Relaxed structures: I-4 Ni3P(100) on Fm-3m LuS(100)

2 cells of Ni3P(100) on 5 of LuS(100), with [010] along [01-3]; the film is strained by −2.2% and −4.5% in the plane and +5.0% along its normal. The learned potential PET-MAD placed the film on the substrate, for up to three pairs of terminations. DFT then relaxed up to 6 Å on each side of the interface, with the rest of the substrate held and the rest of the film rigid, and the same atoms of each slab alone.

The interface (25 Lu, 72 Ni, 24 P and 25 S atoms), relaxed in r2SCAN+rVV10:
146
Lattice="3.7756 7.5511 0 -7.5511 3.7756 0 0 0 40.32" pbc="T T F"
S -1.885 1.886 7.124
S -5.661 5.662 7.124
S -1.885 5.662 7.124
S 1.89 5.662 7.124
S -1.885 9.438 7.124
Lu -3.773 3.772 7.444
Lu 0.002 3.772 7.444
Lu -3.773 7.548 7.444
Lu 0.002 7.548 7.444
Lu -3.773 11.324 7.444
Lu -1.887 1.887 9.947
Lu -5.663 5.663 9.947
Lu -1.887 5.663 9.947
Lu 1.888 5.663 9.947
Lu -1.887 9.439 9.947
S 0 0.001 10.008
S -3.776 3.776 10.008
S 0 3.776 10.008
S -3.776 7.552 10.008
S 0 7.552 10.008
Lu 0 0 12.643
S -1.888 1.888 12.643
Lu -3.776 3.776 12.643
Lu 0 3.776 12.643
S -5.663 5.663 12.643
S -1.888 5.663 12.643
S 1.888 5.663 12.643
Lu -3.776 7.551 12.643
Lu 0 7.551 12.643
S -1.888 9.439 12.643
Lu -1.881 1.865 15.296
Lu -5.669 5.649 15.334
Lu -1.898 5.671 15.33
S -0.014 7.549 15.343
S 3.767 7.545 15.331
S -3.787 7.554 15.338
Lu -1.897 9.46 15.292
S -3.768 3.776 15.409
S -0.013 3.772 15.386
Lu 1.869 5.661 15.351
S -1.924 1.811 17.883
S -1.922 5.711 17.949
S -1.927 9.389 17.872
S 1.82 5.65 17.999
S -5.662 5.762 17.964
Lu -3.758 11.286 18.037
Lu -3.706 3.815 18.487
Lu -0.083 3.735 18.587
Lu -0.162 7.562 18.806
Lu -3.856 7.662 18.938
Ni -1.583 1.132 19.996
Ni -1.787 10.101 19.975
Ni -5.462 5.256 20.146
Ni 1.509 5.799 20.226
Ni -1.778 3.516 20.642
P -3.526 2.124 20.715
P -7.269 3.946 20.666
Ni -2.1 7.621 20.871
P 0.035 4.492 21.187
P -3.754 6.189 21.213
Ni -3.703 9.383 21.225
Ni 0.322 7.659 21.394
Ni 0.068 2.218 21.625
Ni -3.89 4.039 21.716
Ni -5.481 7.504 21.795
Ni -1.829 5.483 22.109
Ni 2.54 7.464 22.246
Ni -1.285 9.373 22.338
Ni -6.156 4.052 22.521
Ni -2.323 2.154 22.612
Ni 0.577 5.755 22.924
P -1.063 7.333 23.041
P -4.804 9.25 23.041
Ni -3.285 7.636 23.062
P 1.023 2.099 23.618
Ni -0.506 3.679 23.615
Ni -4.324 5.534 23.632
P -2.724 3.997 23.666
Ni -3.146 10.053 24.144
Ni 0.604 8.124 24.153
Ni -0.696 1.025 24.373
Ni -4.458 2.938 24.396
Ni -5.495 7.634 24.459
Ni -1.677 5.765 24.572
Ni 1.977 6.316 24.934
Ni -1.804 8.222 24.947
P 0.253 4.994 25.299
P -3.56 6.889 25.298
Ni -2.159 2.72 25.368
Ni -5.951 4.621 25.36
Ni 0.299 2.928 25.941
Ni -3.477 4.816 25.941
P -0.102 9.043 26.009
P -3.878 10.931 26.009
Ni -0.126 6.864 26.399
Ni -3.902 8.751 26.399
Ni 1.894 8.23 26.771
Ni -1.881 10.118 26.771
Ni -1.269 4.657 26.934
Ni -5.045 6.544 26.934
Ni 1.376 5.028 27.211
Ni -2.4 6.915 27.211
P -1.095 2.628 27.592
P -4.871 4.515 27.592
Ni 0.488 1.05 27.66
Ni -3.288 2.937 27.66
Ni 3.194 6.516 28.268
Ni -0.582 8.404 28.268
P 0.976 6.833 28.362
P -2.8 8.72 28.362
Ni 0.571 3.428 28.754
Ni -3.205 5.316 28.754
Ni -0.738 5.732 29.041
Ni -4.513 7.619 29.041
Ni -1.712 1.075 29.172
Ni -5.488 2.963 29.172
Ni -1.776 3.523 29.552
Ni -5.552 5.411 29.552
P -3.542 2.167 29.899
P -7.317 4.055 29.899
Ni 1.585 5.512 29.961
Ni -2.19 7.4 29.961
Ni 0.221 7.601 30.53
Ni -3.554 9.489 30.53
P -0.111 4.348 30.693
P -3.887 6.235 30.693
Ni -0.067 2.137 30.934
Ni -3.842 4.025 30.934
Ni 2.457 7.401 31.459
Ni -1.319 9.289 31.459
Ni -1.891 5.457 31.591
Ni -5.666 7.345 31.591
Ni -2.34 2.239 31.735
Ni -6.115 4.126 31.735
Ni 0.548 5.797 32.247
Ni -3.228 7.685 32.247
P 2.681 5.457 32.418
P -1.095 7.345 32.418
Ni -0.492 3.623 32.802
Ni -4.267 5.511 32.802
P -2.615 3.962 33.101
P -6.391 5.85 33.101
Ni 0.643 8.209 33.127
Ni -3.133 10.097 33.127
Ni -0.654 1.083 33.256
Ni -4.43 2.971 33.256

The strained slab of I-4 Ni3P(100) alone (72 Ni and 24 P atoms), relaxed in r2SCAN+rVV10:
96
Lattice="3.7756 7.5511 0 -7.5511 3.7756 0 0 0 26.88" pbc="T T F"
Ni -1.632 0.963 6.872
Ni -5.407 2.852 6.871
P -3.487 2.067 7.221
Ni -1.719 3.45 7.185
P -7.263 3.954 7.221
Ni -5.496 5.339 7.184
Ni 1.672 5.776 7.592
Ni -2.105 7.664 7.592
P 0.071 4.378 7.842
P -3.706 6.266 7.843
Ni 0.298 7.645 8.11
Ni -3.475 9.534 8.112
Ni -0.016 2.166 8.35
Ni -3.791 4.054 8.35
Ni -1.782 5.409 8.723
Ni -5.559 7.297 8.723
Ni 2.577 7.513 9.065
Ni -1.198 9.401 9.063
Ni -2.355 2.169 9.218
Ni -6.13 4.057 9.218
P 2.667 5.448 9.675
P -1.109 7.336 9.675
Ni 0.463 5.729 9.761
Ni -3.313 7.617 9.761
P 1.032 2.083 10.325
Ni -0.54 3.625 10.332
P -2.743 3.971 10.325
Ni -4.316 5.513 10.332
Ni 0.58 8.177 10.805
Ni -3.195 10.065 10.805
Ni -0.706 1.066 11.116
Ni -4.481 2.954 11.115
Ni -1.709 5.764 11.209
Ni -5.484 7.652 11.209
Ni 1.962 6.346 11.62
Ni -1.814 8.234 11.62
P 0.227 5.011 11.988
P -3.548 6.898 11.988
Ni -2.184 2.747 12.074
Ni -5.959 4.635 12.074
Ni 0.288 2.937 12.633
Ni -3.487 4.825 12.633
P -0.113 9.053 12.701
P -3.888 10.94 12.701
Ni -0.137 6.873 13.091
Ni -3.913 8.761 13.091
Ni 1.883 8.239 13.463
Ni -1.892 10.127 13.463
Ni -1.28 4.666 13.626
Ni -5.056 6.554 13.626
Ni 1.365 5.037 13.903
Ni -2.41 6.925 13.903
P -1.106 2.637 14.284
P -4.881 4.525 14.284
Ni 0.477 1.059 14.352
Ni -3.299 2.947 14.352
Ni 3.183 6.526 14.96
Ni -0.593 8.414 14.96
P 0.965 6.842 15.054
P -2.811 8.73 15.054
Ni 0.56 3.438 15.446
Ni -3.216 5.325 15.446
Ni -0.749 5.741 15.733
Ni -4.524 7.629 15.733
Ni -1.723 1.085 15.864
Ni -5.498 2.972 15.864
Ni -1.787 3.533 16.244
Ni -5.563 5.421 16.244
P -3.553 2.177 16.591
P -7.328 4.065 16.591
Ni 1.574 5.522 16.653
Ni -2.201 7.41 16.653
Ni 0.21 7.611 17.223
Ni -3.565 9.499 17.223
P -0.122 4.357 17.385
P -3.898 6.245 17.385
Ni -0.078 2.147 17.626
Ni -3.853 4.034 17.626
Ni 2.446 7.411 18.151
Ni -1.33 9.298 18.151
Ni -1.902 5.467 18.283
Ni -5.677 7.355 18.283
Ni -2.351 2.248 18.427
Ni -6.126 4.136 18.427
Ni 0.537 5.807 18.939
Ni -3.239 7.695 18.939
P 2.67 5.466 19.11
P -1.106 7.354 19.11
Ni -0.503 3.632 19.494
Ni -4.278 5.52 19.494
P -2.626 3.972 19.793
P -6.402 5.86 19.793
Ni 0.632 8.219 19.819
Ni -3.144 10.107 19.819
Ni -0.665 1.093 19.948
Ni -4.441 2.981 19.948

The interface (25 Lu, 72 Ni, 24 P and 25 S atoms), relaxed in r2SCAN+rVV10:
146
Lattice="3.7756 7.5511 0 -7.5511 3.7756 0 0 0 40.32" pbc="T T F"
S -1.885 1.886 7.058
S -5.661 5.662 7.058
S -1.885 5.662 7.058
S 1.89 5.662 7.058
S -1.885 9.438 7.058
Lu -3.773 3.772 7.379
Lu 0.002 3.772 7.379
Lu -3.773 7.548 7.379
Lu 0.002 7.548 7.379
Lu -3.773 11.324 7.379
S 0 0.001 9.942
Lu -1.887 1.887 9.881
S -3.776 3.776 9.942
S 0 3.776 9.942
Lu -5.663 5.663 9.881
Lu -1.887 5.663 9.881
Lu 1.888 5.663 9.881
S -3.776 7.552 9.942
S 0 7.552 9.942
Lu -1.887 9.439 9.881
Lu 0 0 12.577
S -1.888 1.888 12.577
Lu -3.776 3.776 12.577
Lu 0 3.776 12.577
S -5.663 5.663 12.577
S -1.888 5.663 12.577
S 1.888 5.663 12.577
Lu -3.776 7.551 12.577
Lu 0 7.551 12.577
S -1.888 9.439 12.577
Lu 1.906 5.668 15.238
S -0.001 0.023 15.28
Lu -1.917 1.907 15.286
S -3.794 3.795 15.281
S -0.011 3.791 15.262
Lu -5.672 5.691 15.255
Lu -1.898 5.671 15.296
S -0.003 7.545 15.34
S -3.767 7.553 15.277
Lu -1.89 9.438 15.26
S 1.917 5.648 17.822
S -1.863 9.465 17.849
S -1.936 1.953 17.922
S -5.694 5.792 17.876
Lu 0.01 0.106 18.044
S -1.953 5.507 17.95
Lu -3.759 7.602 18.043
Lu 0.027 7.434 18.297
Lu -3.957 3.783 18.779
Lu -0.118 3.671 19.105
Ni 2.46 6.309 19.902
Ni -1.586 8.78 19.926
Ni -2.752 1.771 20.027
Ni -1.691 6.181 20.218
Ni -6.596 3.443 20.375
P -3.332 7.677 20.624
P 0.474 5.79 20.667
Ni -5.478 7.879 20.819
Ni -2.687 4.005 21.236
Ni 0.979 1.993 21.263
P -1.138 2.36 21.308
P -4.878 4.28 21.294
Ni 0.215 7.673 21.596
Ni 2.772 7.851 21.849
Ni -3.631 9.407 21.853
Ni -4.085 6.155 22.044
Ni -0.949 9.801 22.007
Ni -0.323 4.253 22.058
Ni -2.055 7.534 22.451
Ni 1.607 5.694 22.587
P 1.648 3.413 22.911
P -2.106 5.371 22.875
Ni -2.496 2.079 22.975
Ni -6.288 3.932 23.016
Ni -0.065 2.238 23.549
Ni -3.82 4.165 23.525
P 1.306 7.553 23.584
P -2.438 9.37 23.651
Ni -0.426 6.187 23.976
Ni -4.201 8.041 23.988
Ni 3.215 6.715 24.356
Ni -0.512 8.618 24.365
Ni -1.498 3.947 24.499
Ni -5.286 5.813 24.536
Ni 0.978 4.371 24.791
Ni -2.79 6.246 24.795
P -3.218 2.872 25.185
P -7.014 4.728 25.194
Ni -1.677 1.285 25.266
Ni -5.429 3.171 25.273
Ni 1.056 6.741 25.896
Ni -2.72 8.629 25.896
P -1.135 7.052 25.968
P -4.911 8.94 25.968
Ni 0.173 2.767 26.347
Ni -3.602 4.655 26.347
Ni -0.965 5.019 26.625
Ni -4.741 6.907 26.625
Ni 3.43 7.111 26.787
Ni -0.346 8.999 26.787
Ni -2.102 2.808 27.159
Ni -5.877 4.696 27.159
P 1.648 8.181 27.55
P -2.128 10.069 27.55
Ni 1.244 4.865 27.617
Ni -2.532 6.753 27.617
Ni -0.066 6.934 28.176
Ni -3.841 8.822 28.176
P 1.31 2.788 28.251
P -2.465 4.676 28.251
Ni -0.434 1.458 28.606
Ni -4.21 3.346 28.606
Ni -0.526 3.927 29.021
Ni -4.301 5.815 29.021
Ni 2.238 6.717 29.122
Ni -1.538 8.605 29.122
Ni -2.824 1.528 29.411
Ni -6.6 3.415 29.411
Ni 2.074 4.159 29.933
P 0.5 5.713 29.925
Ni -1.702 6.046 29.933
P -3.275 7.6 29.925
P -1.131 2.36 30.535
Ni -2.719 3.95 30.465
P -4.907 4.248 30.535
Ni -6.494 5.838 30.465
Ni 0.135 7.544 31.001
Ni -3.64 9.432 31.001
Ni 2.745 7.859 31.142
Ni -1.031 9.747 31.142
Ni -0.446 4.254 31.506
Ni -4.221 6.142 31.506
Ni 1.564 5.667 31.872
Ni -2.212 7.554 31.872
Ni -2.513 2.061 32.112
Ni -6.288 3.948 32.112
P 1.473 3.417 32.367
P -2.303 5.305 32.367
Ni -0.126 2.014 32.66
Ni -3.902 3.902 32.66
Ni -0.511 6.266 32.996
P 1.291 7.629 33.008
Ni -4.286 8.154 32.996
P -2.484 9.517 33.008
Ni 3.214 6.847 33.316
Ni -0.561 8.734 33.316

The strained slab of I-4 Ni3P(100) alone (72 Ni and 24 P atoms), relaxed in r2SCAN+rVV10:
96
Lattice="3.7756 7.5511 0 -7.5511 3.7756 0 0 0 26.88" pbc="T T F"
Ni 2.194 6.762 6.896
Ni -1.581 8.649 6.896
Ni -2.874 1.46 7.054
Ni -6.649 3.348 7.055
P 0.408 5.726 7.07
P -3.368 7.614 7.069
Ni 2.059 4.189 7.361
Ni -1.717 6.077 7.361
P -1.128 2.347 7.703
P -4.904 4.235 7.704
Ni 0.997 2.003 7.905
Ni -2.779 3.891 7.904
Ni 0.098 7.449 8.442
Ni -3.678 9.337 8.442
Ni -0.34 4.223 8.566
Ni -4.116 6.112 8.566
Ni 2.851 7.953 8.699
Ni -0.924 9.841 8.699
Ni 1.598 5.668 9.218
Ni -2.177 7.556 9.218
P 1.661 3.452 9.462
P -2.115 5.34 9.461
Ni -2.446 2.093 9.614
Ni -6.221 3.981 9.614
Ni -0.031 2.276 10.184
Ni -3.807 4.163 10.184
P 1.312 7.535 10.272
P -2.464 9.422 10.272
Ni -0.448 6.177 10.618
Ni -4.224 8.065 10.618
Ni 3.256 6.742 11.003
Ni -0.519 8.63 11.003
Ni -1.487 3.964 11.126
Ni -5.262 5.851 11.127
Ni 0.982 4.372 11.409
Ni -2.793 6.259 11.409
P -3.208 2.88 11.821
P -6.983 4.767 11.821
Ni -1.653 1.305 11.9
Ni -5.429 3.193 11.9
Ni 1.052 6.761 12.526
Ni -2.724 8.649 12.526
P -1.14 7.072 12.598
P -4.915 8.96 12.598
Ni 0.169 2.787 12.977
Ni -3.607 4.675 12.977
Ni -0.97 5.039 13.254
Ni -4.745 6.927 13.254
Ni 3.425 7.131 13.416
Ni -0.35 9.018 13.416
Ni -2.106 2.828 13.789
Ni -5.882 4.716 13.789
Ni 1.239 4.885 14.247
Ni -2.536 6.773 14.247
P 1.643 8.201 14.18
P -2.132 10.088 14.18
Ni -0.07 6.954 14.806
Ni -3.846 8.842 14.806
P 1.306 2.808 14.881
P -2.47 4.696 14.881
Ni -0.439 1.478 15.236
Ni -4.214 3.366 15.236
Ni -0.53 3.947 15.651
Ni -4.306 5.835 15.651
Ni 2.233 6.737 15.752
Ni -1.542 8.625 15.752
Ni -2.829 1.548 16.041
Ni -6.604 3.435 16.041
Ni 2.069 4.178 16.562
P 0.496 5.732 16.555
Ni -1.706 6.066 16.562
P -3.28 7.62 16.555
Ni -2.723 3.97 17.095
Ni -6.499 5.858 17.095
P -1.136 2.38 17.165
P -4.911 4.268 17.165
Ni 0.131 7.564 17.631
Ni -3.645 9.452 17.631
Ni 2.741 7.879 17.771
Ni -1.035 9.767 17.771
Ni -0.45 4.274 18.135
Ni -4.226 6.162 18.135
Ni 1.559 5.687 18.502
Ni -2.216 7.574 18.502
Ni -2.517 2.08 18.742
Ni -6.293 3.968 18.742
P 1.468 3.437 18.997
P -2.307 5.325 18.997
Ni -0.131 2.034 19.289
Ni -3.906 3.922 19.289
Ni -0.515 6.286 19.626
P 1.287 7.649 19.638
Ni -4.291 8.174 19.626
P -2.489 9.537 19.638
Ni 3.21 6.867 19.946
Ni -0.566 8.754 19.946

The interface (25 Lu, 72 Ni, 24 P and 25 S atoms), relaxed in r2SCAN+rVV10:
146
Lattice="3.7756 7.5511 0 -7.5511 3.7756 0 0 0 40.32" pbc="T T F"
S -1.885 1.886 7
S -5.661 5.662 7
S -1.885 5.662 7
S 1.89 5.662 7
S -1.885 9.438 7
Lu -3.773 3.772 7.321
Lu 0.002 3.772 7.321
Lu -3.773 7.548 7.321
Lu 0.002 7.548 7.321
Lu -3.773 11.324 7.321
Lu -1.887 1.887 9.823
Lu -5.663 5.663 9.823
Lu -1.887 5.663 9.823
Lu 1.888 5.663 9.823
Lu -1.887 9.439 9.823
S 0 0.001 9.884
S -3.776 3.776 9.884
S 0 3.776 9.884
S -3.776 7.552 9.884
S 0 7.552 9.884
Lu 0 0 12.519
S -1.888 1.888 12.519
Lu -3.776 3.776 12.519
Lu 0 3.776 12.519
S -5.663 5.663 12.519
S -1.888 5.663 12.519
S 1.888 5.663 12.519
Lu -3.776 7.551 12.519
Lu 0 7.551 12.519
S -1.888 9.439 12.519
Lu -1.879 1.857 15.191
S -0.019 3.768 15.208
Lu -5.682 5.645 15.191
Lu 1.873 5.638 15.232
S -3.786 7.535 15.23
Lu -1.893 9.443 15.151
S -3.788 11.298 15.171
S -3.772 3.766 15.272
Lu -1.904 5.657 15.272
S -0.007 7.53 15.271
S -1.953 9.333 17.691
S -1.798 1.901 17.799
Lu -7.482 3.793 17.838
S -5.659 5.727 17.8
S 1.811 5.618 17.89
S -1.935 5.658 17.996
Lu -3.783 3.697 18.18
Lu -0.007 7.532 18.3
Lu -3.879 7.592 18.608
Lu -0.125 3.766 19.071
Ni -1.508 1.275 20.033
Ni -5.333 3.225 20.293
Ni 1.732 5.237 20.253
Ni -2.168 6.378 20.319
P 0.062 9.291 20.343
P -3.736 11.002 20.39
Ni -2.806 3.681 20.87
Ni -6.673 5.41 20.911
Ni 0.257 7.177 20.903
Ni -3.42 8.946 20.924
Ni -4.561 6.822 21.186
Ni -0.583 4.852 21.397
P -0.875 2.73 21.643
P -4.684 4.709 21.66
Ni -1.314 8.832 21.935
Ni 2.427 6.964 21.958
Ni -2.598 1.59 22.364
P -1.311 6.718 22.373
P -5.101 8.588 22.35
Ni -6.411 3.429 22.481
Ni -2.959 5.404 22.736
Ni 0.858 3.442 22.798
Ni 0.654 5.914 23.237
Ni -3.155 7.804 23.221
Ni -4.082 3.216 23.344
Ni -0.317 1.321 23.377
Ni -1.565 3.607 23.59
Ni -5.333 5.457 23.646
P 1.756 7.736 24.027
P -2.015 9.601 24.035
Ni -0.434 8.03 24.106
Ni -4.245 9.896 24.128
Ni -1.51 5.943 24.703
Ni -5.283 7.812 24.736
P 0.082 4.363 24.788
P -3.683 6.253 24.792
Ni -2.366 2.007 25.167
Ni -6.159 3.865 25.184
Ni 0.267 2.345 25.477
Ni -3.515 4.23 25.465
Ni 0.872 6.314 25.638
Ni -2.898 8.197 25.631
Ni 2.901 7.678 25.993
Ni -0.875 9.566 25.993
P -0.901 7.388 26.384
P -4.676 9.276 26.384
Ni -1.304 4.072 26.451
Ni -5.08 5.96 26.451
Ni 1.169 4.289 27.013
Ni -2.607 6.177 27.013
P -1.25 1.974 27.08
P -5.025 3.862 27.08
Ni 0.797 8.198 27.47
Ni -2.978 10.086 27.47
Ni -3.098 3.083 27.842
Ni -6.874 4.971 27.842
Ni -0.291 5.954 28.002
Ni -4.066 7.841 28.002
Ni 2.18 6.375 28.278
Ni -1.596 8.262 28.278
P -2.019 4.909 28.697
P -5.794 6.796 28.697
Ni -0.456 3.339 28.759
Ni -4.232 5.227 28.759
Ni -1.477 1.218 29.323
Ni -5.253 3.106 29.323
P 0.095 9.053 29.409
P -3.681 10.941 29.409
Ni 1.389 4.809 29.888
Ni -2.386 6.696 29.888
Ni 0.203 7.022 30.099
Ni -3.572 8.909 30.099
Ni -2.88 3.446 30.228
Ni -6.656 5.334 30.228
Ni -0.898 4.852 30.708
Ni -4.673 6.74 30.708
P -0.887 2.643 30.964
P -4.662 4.531 30.964
Ni 2.447 6.875 30.985
Ni -1.328 8.762 30.985
Ni -2.643 1.375 31.561
Ni -6.419 3.263 31.561
P -1.311 6.649 31.873
P -5.087 8.537 31.873
Ni 0.752 3.45 32.098
Ni -3.024 5.337 32.098
Ni -0.363 1.223 32.545
Ni -4.139 3.111 32.545
Ni 0.699 6.009 32.486
Ni -3.076 7.897 32.486
Ni -1.726 3.412 32.714
Ni -5.502 5.3 32.714
Ni -0.521 8.139 33.232
Ni -4.297 10.027 33.232
P 1.661 7.79 33.389
P -2.115 9.677 33.389

The strained slab of I-4 Ni3P(100) alone (72 Ni and 24 P atoms), relaxed in r2SCAN+rVV10:
96
Lattice="3.7756 7.5511 0 -7.5511 3.7756 0 0 0 26.88" pbc="T T F"
P -0.049 9.115 6.759
P -3.825 11.003 6.759
Ni -1.647 1.206 6.913
Ni -5.423 3.093 6.913
Ni 1.406 4.985 7.45
Ni -2.37 6.872 7.451
Ni 0.208 7.12 7.602
Ni -3.568 9.008 7.602
Ni -2.992 3.388 7.684
Ni -6.768 5.275 7.684
Ni -0.902 4.902 8.073
Ni -4.678 6.79 8.073
P -0.939 2.735 8.271
P -4.715 4.623 8.271
Ni 2.499 6.968 8.584
Ni -1.277 8.855 8.584
Ni -2.619 1.467 9.166
Ni -6.395 3.354 9.167
P -1.238 6.714 9.2
P -5.013 8.602 9.2
Ni 0.757 3.503 9.441
Ni -3.018 5.39 9.441
Ni 0.687 5.926 9.925
Ni -3.088 7.814 9.925
Ni -0.312 1.315 10.037
Ni -4.087 3.202 10.037
Ni -1.609 3.584 10.261
Ni -5.385 5.472 10.261
P 1.779 7.729 10.766
Ni -0.449 8.024 10.849
P -1.997 9.617 10.766
Ni -4.225 9.911 10.849
Ni -1.552 5.929 11.416
Ni -5.328 7.817 11.416
P 0.032 4.347 11.465
P -3.743 6.235 11.465
Ni -2.376 2.007 11.883
Ni -6.151 3.894 11.883
Ni 0.245 2.342 12.168
Ni -3.531 4.23 12.168
Ni 0.846 6.29 12.335
Ni -2.93 8.178 12.335
Ni 2.886 7.675 12.703
Ni -0.89 9.563 12.703
P -0.916 7.384 13.094
P -4.691 9.272 13.094
Ni -1.319 4.069 13.161
Ni -5.095 5.957 13.161
Ni 1.154 4.286 13.723
Ni -2.622 6.173 13.723
P -1.265 1.971 13.791
P -5.04 3.858 13.791
Ni 0.782 8.194 14.181
Ni -2.993 10.082 14.181
Ni -3.113 3.08 14.553
Ni -6.889 4.968 14.553
Ni -0.306 5.95 14.712
Ni -4.081 7.838 14.712
Ni 2.165 6.371 14.989
Ni -1.611 8.259 14.989
P -2.034 4.905 15.408
P -5.809 6.793 15.408
Ni -0.471 3.336 15.469
Ni -4.247 5.223 15.469
Ni -1.492 1.215 16.033
Ni -5.268 3.102 16.033
P 0.079 9.049 16.119
P -3.696 10.937 16.119
Ni 1.374 4.805 16.598
Ni -2.401 6.693 16.598
Ni 0.188 7.018 16.809
Ni -3.587 8.906 16.809
Ni -2.895 3.442 16.939
Ni -6.671 5.33 16.939
Ni -0.913 4.849 17.418
Ni -4.688 6.737 17.418
P -0.902 2.64 17.675
P -4.677 4.528 17.675
Ni 2.432 6.871 17.695
Ni -1.343 8.759 17.695
Ni -2.658 1.371 18.272
Ni -6.434 3.259 18.272
P -1.326 6.646 18.584
P -5.101 8.534 18.584
Ni 0.737 3.446 18.808
Ni -3.039 5.334 18.808
Ni 0.684 6.005 19.197
Ni -3.092 7.893 19.197
Ni -0.378 1.22 19.256
Ni -4.154 3.108 19.256
Ni -1.741 3.408 19.424
Ni -5.517 5.296 19.424
Ni -0.536 8.135 19.942
Ni -4.312 10.023 19.942
P 1.646 7.786 20.1
P -2.13 9.674 20.1
